Relaxed surfaces of Sr4Ru4O11 (Pm)

Miller indices refer to the conventional cell with roughly a = 5.6 Å, b = 7.9 Å, c = 5.6 Å, beta = 90.0°. A slab's termination, or an adsorbate's site, needn't be the most stable one. Unless it was free, the lattice is the bulk crystal's, which may come from another functional.

A (010) slab (11 O, 4 Ru and 4 Sr atoms, net moment 3.7 μB), relaxed in RPBE with the first 9 atoms held:
19
Lattice="5.635 0 0 0.0105 5.6467 0 0 0 21.6265" pbc="T T F"
O 3.255 0.084 9.894
Sr 0.111 0.313 9.894
Sr 2.906 3.127 9.894
O 1.627 1.747 11.58
O 1.286 4.536 11.603
Ru 2.876 0.149 11.885
Ru 0.081 2.978 11.9
O 4.477 1.384 12.062
O 4.106 4.184 12.089
O 4.334 4.499 7.842
Ru 2.899 0.284 8.021
O 4.309 1.73 7.982
Ru 0.044 3.129 8.026
O 1.463 1.721 8.142
O 1.47 4.51 8.074
Sr 2.834 2.799 13.68
Sr 0.121 5.644 13.674
O 2.653 0.189 13.9
O 0.248 2.974 13.919

A (010) slab (11 O, 4 Ru and 4 Sr atoms, net moment 3.7 μB), relaxed in RPBE with the first 9 atoms held:
19
Lattice="5.635 0 0 0.0105 5.6467 0 0 0 21.6265" pbc="T T F"
O 4.334 4.499 6.592
O 4.309 1.73 6.732
Ru 2.899 0.284 6.771
Ru 0.044 3.129 6.776
O 1.47 4.51 6.824
O 1.463 1.721 6.892
O 3.255 0.084 8.644
Sr 0.111 0.313 8.644
Sr 2.906 3.127 8.644
O 1.643 1.858 10.458
O 1.244 4.666 10.531
Ru 2.85 0.239 10.703
O 4.487 1.445 10.724
Ru 0.057 3.058 10.789
O 4.063 4.24 10.818
Sr 0.068 0.155 12.484
Sr 2.813 2.929 12.496
O 2.701 0.313 12.731
O 0.166 3.037 12.793

A (010) slab with C added as an adsorbate (1 C, 11 O, 4 Ru and 4 Sr atoms, net moment 5.9 μB), relaxed in RPBE with the first 10 atoms held:
20
Lattice="5.635 0 0 0.0105 5.6467 0 0 0 21.6265" pbc="T T F"
O 2.653 0.189 6.476
O 0.248 2.974 6.458
Sr 2.834 2.799 6.697
Sr 0.121 5.644 6.703
O 4.477 1.384 8.314
O 4.106 4.184 8.288
Ru 2.876 0.149 8.492
Ru 0.081 2.978 8.476
O 1.627 1.747 8.797
O 1.286 4.536 8.774
O 3.168 0.104 10.374
Sr 0.1 0.24 10.746
Sr 2.91 3.093 10.73
O 1.478 1.689 12.307
O 4.368 1.697 12.442
O 1.489 4.43 12.367
Ru 0.084 3.073 12.514
O 4.385 4.442 12.54
Ru 2.901 0.254 12.852
C 2.822 0.294 14.506

A (010) slab with C added as an adsorbate (1 C, 11 O, 4 Ru and 4 Sr atoms, net moment 4.3 μB), relaxed in RPBE with the first 10 atoms held:
20
Lattice="5.635 0 0 0.0105 5.6467 0 0 0 21.6265" pbc="T T F"
O 2.653 0.189 6.476
O 0.248 2.974 6.458
Sr 2.834 2.799 6.697
Sr 0.121 5.644 6.703
O 4.477 1.384 8.314
O 4.106 4.184 8.288
Ru 2.876 0.149 8.492
Ru 0.081 2.978 8.476
O 1.627 1.747 8.797
O 1.286 4.536 8.774
Sr 0.082 0.248 10.525
Sr 2.938 3.137 10.527
O 3.324 5.585 10.557
O 1.394 1.792 11.835
Ru 2.808 0.377 12.473
O 4.234 1.913 12.5
Ru 0.123 3.061 12.547
O 1.292 4.58 12.463
C 3.969 4.876 13.311
O 4.599 4.251 14.115

A (010) slab (11 O, 4 Ru and 4 Sr atoms, net moment 3.7 μB), relaxed in RPBE with the first 10 atoms held:
19
Lattice="5.635 0 0 0.0105 5.6467 0 0 0 21.6265" pbc="T T F"
O 2.653 0.189 6.476
O 0.248 2.974 6.458
Sr 2.834 2.799 6.697
Sr 0.121 5.644 6.703
O 4.477 1.384 8.314
O 4.106 4.184 8.288
Ru 2.876 0.149 8.492
Ru 0.081 2.978 8.476
O 1.627 1.747 8.797
O 1.286 4.536 8.774
O 3.366 5.595 10.44
Sr 2.949 3.086 10.628
Sr 0.163 0.248 10.657
O 1.537 1.671 12.289
Ru 2.979 0.236 12.355
O 4.373 1.678 12.403
Ru 0.122 3.078 12.401
O 1.55 4.462 12.352
O 4.411 4.453 12.558

A (010) slab with N added as an adsorbate (1 N, 11 O, 4 Ru and 4 Sr atoms, net moment 6.1 μB), relaxed in RPBE with the first 10 atoms held:
20
Lattice="5.635 0 0 0.0105 5.6467 0 0 0 21.6265" pbc="T T F"
O 2.653 0.189 6.476
O 0.248 2.974 6.458
Sr 2.834 2.799 6.697
Sr 0.121 5.644 6.703
O 4.477 1.384 8.314
O 4.106 4.184 8.288
Ru 2.876 0.149 8.492
Ru 0.081 2.978 8.476
O 1.627 1.747 8.797
O 1.286 4.536 8.774
O 3.134 0.128 10.441
Sr 0.107 0.238 10.673
Sr 2.936 3.08 10.653
O 1.506 1.669 12.213
O 4.384 1.687 12.336
O 1.521 4.418 12.253
Ru 0.111 3.059 12.437
O 4.42 4.435 12.431
Ru 2.918 0.241 12.697
N 2.848 0.262 14.307

A (010) slab (22 O, 8 Ru and 8 Sr atoms, net moment 10.8 μB), relaxed in RPBE with the first 19 atoms held:
38
Lattice="5.635 0 0 0.0105 5.6467 0 0 0 29.6907" pbc="T T F"
O 4.388 4.474 6.578
Ru 2.949 0.261 6.719
O 4.35 1.699 6.693
Ru 0.1 3.098 6.685
O 1.509 1.697 6.817
O 1.528 4.485 6.751
Sr 0.144 0.269 8.511
Sr 2.924 3.107 8.537
O 3.337 5.644 8.75
O 1.627 1.747 10.33
O 1.286 4.536 10.353
Ru 2.876 0.149 10.635
Ru 0.081 2.978 10.65
O 4.477 1.384 10.812
O 4.106 4.184 10.839
Sr 0.01 0.013 12.676
O 2.519 0.213 12.676
Sr 2.912 2.827 12.676
O 0.37 2.992 12.676
O 4.476 1.378 14.544
O 4.106 4.18 14.514
Ru 2.879 0.142 14.722
Ru 0.075 2.972 14.745
O 1.621 1.74 15.032
O 1.285 4.526 15.01
O 3.226 0.079 16.695
Sr 0.105 0.304 16.696
Sr 2.916 3.125 16.684
O 1.678 1.792 18.5
O 1.27 4.593 18.543
Ru 2.894 0.162 18.741
O 4.521 1.37 18.828
Ru 0.092 2.991 18.824
O 4.091 4.174 18.877
Sr 0.124 0.055 20.549
Sr 2.846 2.835 20.55
O 2.677 0.244 20.769
O 0.202 2.999 20.843

A (010) slab (22 O, 8 Ru and 8 Sr atoms, net moment 10.9 μB), relaxed in RPBE with the first 19 atoms held:
38
Lattice="5.635 0 0 0.0105 5.6467 0 0 0 29.6907" pbc="T T F"
O 0.212 3 6.329
O 2.674 0.24 6.406
Sr 0.134 0.049 6.627
Sr 2.85 2.828 6.622
O 4.524 1.369 8.339
Ru 0.096 2.99 8.348
O 4.094 4.171 8.295
Ru 2.901 0.16 8.437
O 1.276 4.589 8.647
O 1.68 1.787 8.68
O 3.255 0.084 10.482
Sr 0.111 0.313 10.482
Sr 2.906 3.127 10.482
O 1.627 1.747 12.167
O 1.286 4.536 12.191
Ru 2.876 0.149 12.473
Ru 0.081 2.978 12.488
O 4.477 1.384 12.65
O 4.106 4.184 12.676
Sr 5.624 0.016 14.538
O 2.505 0.238 14.508
Sr 2.926 2.827 14.506
O 0.406 2.976 14.583
O 4.098 4.187 16.261
O 4.461 1.408 16.376
Ru 2.854 0.168 16.55
Ru 0.084 2.99 16.519
O 1.259 4.56 16.875
O 1.607 1.758 16.961
O 3.342 5.627 18.421
Sr 0.141 0.292 18.702
Sr 2.922 3.125 18.663
O 1.511 1.717 20.385
O 1.53 4.504 20.446
Ru 2.949 0.278 20.467
O 4.349 1.717 20.485
Ru 0.102 3.117 20.51
O 4.39 4.493 20.611

A (010) slab with H added as an adsorbate (1 H, 44 O, 16 Ru and 16 Sr atoms, net moment 21.3 μB), relaxed in RPBE with the first 38 atoms held:
77
Lattice="-5.6245 5.6467 0 -5.6454 -5.6467 0 0 0 29.6907" pbc="T T F"
O -5.433 -2.646 6.329
O -5.423 3 6.329
O -8.596 0.24 6.406
O -2.961 0.24 6.406
Sr -8.43 -2.819 6.622
Sr -11.136 0.049 6.627
Sr -5.501 0.049 6.627
Sr -8.42 2.828 6.622
O -6.756 -4.277 8.339
Ru -5.55 -2.656 8.348
O -7.186 -1.475 8.295
O -1.551 -1.475 8.295
O -6.746 1.369 8.339
Ru -5.539 2.99 8.348
Ru -8.369 0.16 8.437
Ru -2.734 0.16 8.437
O -10.004 -1.058 8.647
O -4.369 -1.058 8.647
O -3.965 -3.859 8.68
O -3.955 1.787 8.68
Sr -5.534 -5.334 10.482
Sr -8.375 -2.519 10.482
Sr -2.74 -2.519 10.482
O -8.015 0.084 10.482
O -2.38 0.084 10.482
Sr -5.524 0.313 10.482
O -4.018 -3.9 12.167
O -9.994 -1.111 12.191
O -4.359 -1.111 12.191
O -4.008 1.747 12.167
Ru -5.565 -2.669 12.488
Ru -8.394 0.149 12.473
Ru -2.759 0.149 12.473
Ru -5.554 2.978 12.488
O -6.803 -4.263 12.65
O -7.174 -1.462 12.676
O -1.539 -1.462 12.676
O -6.793 1.384 12.65
Sr -8.336 -2.768 14.537
Sr -5.623 0.042 14.509
Sr -0.004 0.003 14.53
O -8.761 0.133 14.525
O -3.115 0.246 14.494
Sr -8.365 2.79 14.51
O -5.298 -2.615 14.577
O -5.201 2.974 14.571
O -1.548 -1.46 16.254
O -6.809 1.413 16.281
O -6.84 -4.238 16.381
Ru -5.573 -2.652 16.526
O -7.204 -1.454 16.521
Ru -2.797 0.147 16.527
Ru -5.556 2.979 16.508
Ru -8.407 0.171 16.59
O -4.043 -3.885 16.856
O -10.006 -1.114 16.871
O -4.39 -1.095 16.857
O -4.062 1.713 16.937
O -2.376 -0.04 18.423
O -7.931 0.523 18.53
Sr -5.582 -5.356 18.579
Sr -8.347 -2.655 18.602
Sr -2.763 -2.56 18.634
Sr -5.492 0.245 18.698
O -9.82 -1.212 19.899
Ru -8.431 0.13 20.412
O -4.148 1.676 20.433
O -4.144 -4.057 20.467
O -6.945 -4.024 20.544
Ru -5.568 -2.634 20.52
O -7.013 -1.243 20.525
O -4.179 -1.221 20.481
Ru -2.708 0.195 20.521
Ru -5.498 3.102 20.503
O -1.279 -1.263 20.613
O -6.883 1.551 21.01
H -6.424 1.079 21.724

A (010) slab with H added as an adsorbate (1 H, 44 O, 16 Ru and 16 Sr atoms, net moment 21.6 μB), relaxed in RPBE with the first 38 atoms held:
77
Lattice="-5.6245 5.6467 0 -5.6454 -5.6467 0 0 0 29.6907" pbc="T T F"
O -6.892 -1.172 6.578
O -1.257 -1.172 6.578
O -6.931 -3.948 6.693
Ru -5.545 -2.549 6.685
Ru -8.321 0.261 6.719
Ru -2.686 0.261 6.719
O -6.92 1.699 6.693
Ru -5.535 3.098 6.685
O -4.137 -3.95 6.817
O -9.752 -1.162 6.751
O -4.117 -1.162 6.751
O -4.126 1.697 6.817
Sr -5.501 -5.378 8.511
Sr -8.356 -2.54 8.537
Sr -2.721 -2.54 8.537
Sr -5.491 0.269 8.511
O -7.943 -0.003 8.75
O -2.308 -0.003 8.75
O -4.018 -3.9 10.33
O -4.008 1.747 10.33
O -9.994 -1.111 10.353
O -4.359 -1.111 10.353
Ru -8.394 0.149 10.635
Ru -2.759 0.149 10.635
Ru -5.565 -2.669 10.65
Ru -5.554 2.978 10.65
O -6.803 -4.263 10.812
O -7.174 -1.462 10.839
O -1.539 -1.462 10.839
O -6.793 1.384 10.812
Sr -5.635 -5.633 12.676
Sr -8.368 -2.819 12.676
O -5.275 -2.655 12.676
Sr -5.625 0.013 12.676
O -8.751 0.213 12.676
O -3.116 0.213 12.676
Sr -8.358 2.827 12.676
O -5.265 2.992 12.676
O -1.554 -1.48 14.532
O -6.796 1.377 14.514
O -6.806 -4.281 14.561
O -7.194 -1.468 14.558
Ru -5.571 -2.685 14.68
Ru -2.766 0.129 14.714
Ru -8.41 0.158 14.711
Ru -5.572 2.974 14.744
O -4.038 -3.901 15.009
O -10.01 -1.113 15.016
O -4.373 -1.121 14.979
O -4.025 1.733 15.01
Sr -8.37 -2.583 16.64
Sr -5.569 0.251 16.645
Sr -5.569 -5.408 16.74
Sr -2.744 -2.591 16.707
O -2.451 0.059 16.694
O -8.099 0.254 16.677
O -9.6 -1.359 18.494
O -4.348 1.507 18.472
Ru -5.555 -2.571 18.626
O -4.365 -4.167 18.667
O -7.166 -3.724 18.715
O -3.955 -1.386 18.695
O -6.699 -0.972 18.746
Ru -8.348 0.226 18.72
Ru -2.733 0.272 18.733
O -7.173 1.88 18.841
Ru -5.558 3.11 18.765
O -1.115 -0.9 18.953
Sr -8.528 -2.575 20.489
Sr -5.564 0.451 20.482
Sr -2.69 -2.387 20.627
Sr -5.328 -5.329 20.674
O -8.419 0.03 20.736
O -2.974 0.385 20.744
O -5.475 3.068 20.829
O -4.891 -3.059 21.862
H -4.972 -2.953 22.824
